Relaxed crystal structures

RbAgHgS2 (Cmme), relaxed in r2SCAN+rVV10:
{"group": "Cmme", "cell": {"a": 6.329, "b": 13.883, "c": 5.981}, "sites": [["Rb", "4g", 0, 0.25, 0.241], ["Ag", "4c", 0, 0, 0], ["Hg", "4b", 0.25, 0, 0.5], ["S", "8m", 0, 0.119, 0.7182]]}

Rb2AgBiBr6 (I4/m), relaxed in r2SCAN+rVV10:
{"group": "I4/m", "cell": {"a": 7.672, "c": 11.507}, "sites": [["Rb", "4d", 0, 0.5, 0.25], ["Bi", "2a", 0, 0, 0], ["Ag", "2b", 0, 0, 0.5], ["Br", "4e", 0, 0, 0.2488], ["Br", "8h", 0.187, 0.3209, 0]]}

RbAgAu2Te2 (C2/m), relaxed in r2SCAN+rVV10:
{"group": "C2/m", "cell": {"a": 10.197, "b": 6.208, "c": 6.257, "beta": 93}, "sites": [["Rb", "2c", 0, 0, 0.5], ["Ag", "2b", 0, 0.5, 0], ["Au", "4e", 0.25, 0.25, 0], ["Te", "4i", 0.3304, 0, 0.3177]]}

Rb2AgRhI6 (Fm-3m), relaxed in r2SCAN+rVV10:
{"group": "Fm-3m", "cell": {"a": 11.288}, "sites": [["Rb", "8c", 0.25, 0.25, 0.25], ["Rh", "4a", 0, 0, 0], ["Ag", "4b", 0.5, 0.5, 0.5], ["I", "24e", 0.2392, 0, 0]]}

Rb2AgRhI6 (I4/m), no spin, relaxed in r2SCAN+rVV10:
{"group": "I4/m", "cell": {"a": 7.689, "c": 12.031}, "sites": [["Rb", "4d", 0, 0.5, 0.25], ["Rh", "2a", 0, 0, 0], ["Ag", "2b", 0, 0, 0.5], ["I", "4e", 0, 0, 0.2265], ["I", "8h", 0.1832, 0.3004, 0]]}

RbAgCdAs4 (I-4m2), relaxed in r2SCAN+rVV10:
{"group": "I-4m2", "cell": {"a": 7.15, "c": 7.511}, "sites": [["Rb", "2a", 0, 0, 0], ["Ag", "2c", 0, 0.5, 0.25], ["Cd", "2d", 0, 0.5, 0.75], ["As", "8i", 0.2437, 0, 0.511]]}

Cs3RbAg4 (Im-3m), relaxed in r2SCAN+rVV10:
{"group": "Im-3m", "cell": {"a": 8.601}, "sites": [["Rb", "2a", 0, 0, 0], ["Cs", "6b", 0, 0.5, 0.5], ["Ag", "8c", 0.25, 0.25, 0.25]]}

Cs3RbAgI3 (R-3m), no spin, relaxed in r2SCAN+rVV10:
{"group": "R-3m", "cell": {"a": 12.607, "c": 7.784}, "sites": [["Rb", "3a", 0, 0, 0], ["Ag", "3b", 0, 0, 0.5], ["Cs", "9e", 0.5, 0, 0], ["I", "9d", 0.5, 0, 0.5]]}

Cs3RbAgAu3 (R-3m), relaxed in r2SCAN+rVV10:
{"group": "R-3m", "cell": {"a": 11.846, "c": 7.236}, "sites": [["Rb", "3a", 0, 0, 0], ["Ag", "3b", 0, 0, 0.5], ["Cs", "9e", 0.5, 0, 0], ["Au", "9d", 0.5, 0, 0.5]]}

Cs3RbAgI3 (R-3m), relaxed in r2SCAN+rVV10:
{"group": "R-3m", "cell": {"a": 12.607, "c": 7.783}, "sites": [["Rb", "3a", 0, 0, 0], ["Ag", "3b", 0, 0, 0.5], ["Cs", "9e", 0.5, 0, 0], ["I", "9d", 0.5, 0, 0.5]]}

RbAgCd3Te4 (Cm), relaxed in r2SCAN+rVV10:
{"group": "Cm", "cell": {"a": 17.563, "b": 4.621, "c": 11.373, "beta": 137.75}, "sites": [["Rb", "2a", 0.5, 0, 0], ["Ag", "2a", 0.0123, 0, 0.6841], ["Cd", "2a", 0.3522, 0, 0.5069], ["Cd", "2a", 0.7882, 0, 0.1062], ["Cd", "2a", 0.5951, 0, 0.4549], ["Te", "2a", 0.2203, 0, 0.1538], ["Te", "2a", 0, 0, 0.2453], ["Te", "2a", 0.6096, 0, 0.7185], ["Te", "2a", 0.8268, 0, 0.6287]]}

Rb2AgRhI6 (P-3m1), no spin, relaxed in r2SCAN+rVV10:
{"group": "P-3m1", "cell": {"a": 7.867, "c": 7.063}, "sites": [["Rb", "2d", "1/3", "2/3", 0.7853], ["Rh", "1a", 0, 0, 0], ["Ag", "1b", 0, 0, 0.5], ["I", "6i", 0.1634, 0.8366, 0.2188]]}

Rb2AgRhBr6 (P-3m1), relaxed in PBEsol:
{"group": "P-3m1", "cell": {"a": 7.266, "c": 6.829}, "sites": [["Rb", "2d", "1/3", "2/3", 0.8064], ["Rh", "1a", 0, 0, 0], ["Ag", "1b", 0, 0, 0.5], ["Br", "6i", 0.1604, 0.8396, 0.2124]]}

Rb2AgRhI6 (C2/m), no spin, relaxed in r2SCAN+rVV10:
{"group": "C2/m", "cell": {"a": 13.165, "b": 7.915, "c": 7.271, "beta": 101.66}, "sites": [["Rb", "4i", 0.3331, 0, 0.2586], ["Ag", "2a", 0, 0, 0], ["Rh", "2c", 0, 0, 0.5], ["I", "4i", 0.1689, 0, 0.7831], ["I", "8j", 0.087, 0.2405, 0.3164]]}

Rb2AgRhI6 (P-3m1), relaxed in r2SCAN+rVV10:
{"group": "P-3m1", "cell": {"a": 7.867, "c": 7.062}, "sites": [["Rb", "2d", "1/3", "2/3", 0.7851], ["Rh", "1a", 0, 0, 0], ["Ag", "1b", 0, 0, 0.5], ["I", "6i", 0.1634, 0.8366, 0.2188]]}

Rb2AgRhI6 (P-3m1), relaxed in PBEsol:
{"group": "P-3m1", "cell": {"a": 7.804, "c": 7.207}, "sites": [["Rb", "2d", "1/3", "2/3", 0.8087], ["Rh", "1a", 0, 0, 0], ["Ag", "1b", 0, 0, 0.5], ["I", "6i", 0.1604, 0.8396, 0.2172]]}
